Relaxed point defects in RbKBi2O6 (R-3)

Each is one defect in a periodic cell, named by the atoms that it adds and removes. Nearby atoms may have rearranged, and its site needn't be the most stable one. Unless it was free, the lattice is the bulk crystal's, which may come from another functional.

One O vacancy (Bi16K8O47Rb8), relaxed in r2SCAN:
79
Lattice="11.4283 0 0 -5.7141 9.8972 0 22.8566 -13.1962 12.543" pbc="T T T"
K 2.641 8.241 0.196
K -0.187 3.241 0.319
K 5.596 3.207 0.259
K -2.998 8.171 0.263
K 5.557 6.711 1.171
K 2.58 1.574 1.262
K 8.551 1.567 1.294
K -0.192 6.45 1.265
O 1.573 3.772 2.446
O 2.25 6.71 2.367
O 4.662 4.624 2.456
O 4.342 -1.443 2.558
O 10.047 -1.291 2.596
O 12.981 -0.433 2.629
O 7.245 -0.324 2.599
O 4.861 1.621 2.59
O 7.237 3.397 2.611
O 10.082 4.491 2.603
O 7.776 6.525 2.562
O 10.789 1.675 2.736
Bi 2.876 4.965 3.365
Bi 5.457 -0.077 3.706
Bi 8.366 4.834 3.703
Bi 8.332 -1.674 3.832
Bi 11.254 -0.085 3.839
Bi 14.077 -1.782 3.856
Bi 5.552 3.192 3.852
Bi 11.254 3.261 4.066
O 15.113 3.615 4.809
O 8.591 -3.547 4.938
O 14.681 -3.437 4.986
O 12.356 -1.481 5.02
O 18.004 -1.404 4.959
O 15.248 -0.444 5.007
O 6.003 1.52 5.044
O 6.608 4.601 4.963
O 9.546 -0.613 5.13
O 9.349 3.589 5.071
O 11.673 1.37 5.245
Rb 11.061 -3.352 6.43
Rb 16.959 -3.406 6.48
Rb 8.425 1.505 6.505
Rb 14.143 1.54 6.468
Rb 14.015 -5.013 7.502
Rb 16.972 -0.08 7.548
Rb 19.86 -5.058 7.598
Rb 11.283 -0.132 7.609
O 15.778 -8.016 9.03
O 21.49 -7.969 9.005
O 18.692 -7.066 8.989
O 24.416 -7.053 9.033
O 16.424 -5.002 8.975
O 22.156 -4.994 9.013
O 12.899 -3.01 9.008
O 18.644 -3.035 8.998
O 15.832 -2.12 8.983
O 21.525 -2.13 9.019
O 13.605 -0.043 9.008
O 19.269 -0.043 9.044
Bi 16.964 -6.68 10.142
Bi 22.685 -6.681 10.175
Bi 14.117 -1.73 10.165
Bi 19.819 -1.722 10.186
Bi 19.827 -8.327 10.308
Bi 25.54 -8.323 10.336
Bi 16.973 -3.38 10.276
Bi 22.677 -3.376 10.319
O 23.836 -11.925 11.442
O 29.502 -7.977 11.436
O 26.708 -6.943 11.443
O 17.581 -5.058 11.404
O 26.672 -3.029 11.438
O 29.591 -11.958 11.468
O 20.407 -10.015 11.453
O 26.13 -10.008 11.473
O 23.783 -7.985 11.47
O 20.993 -6.985 11.452
O 23.228 -5.066 11.466
O 20.931 -3.025 11.47
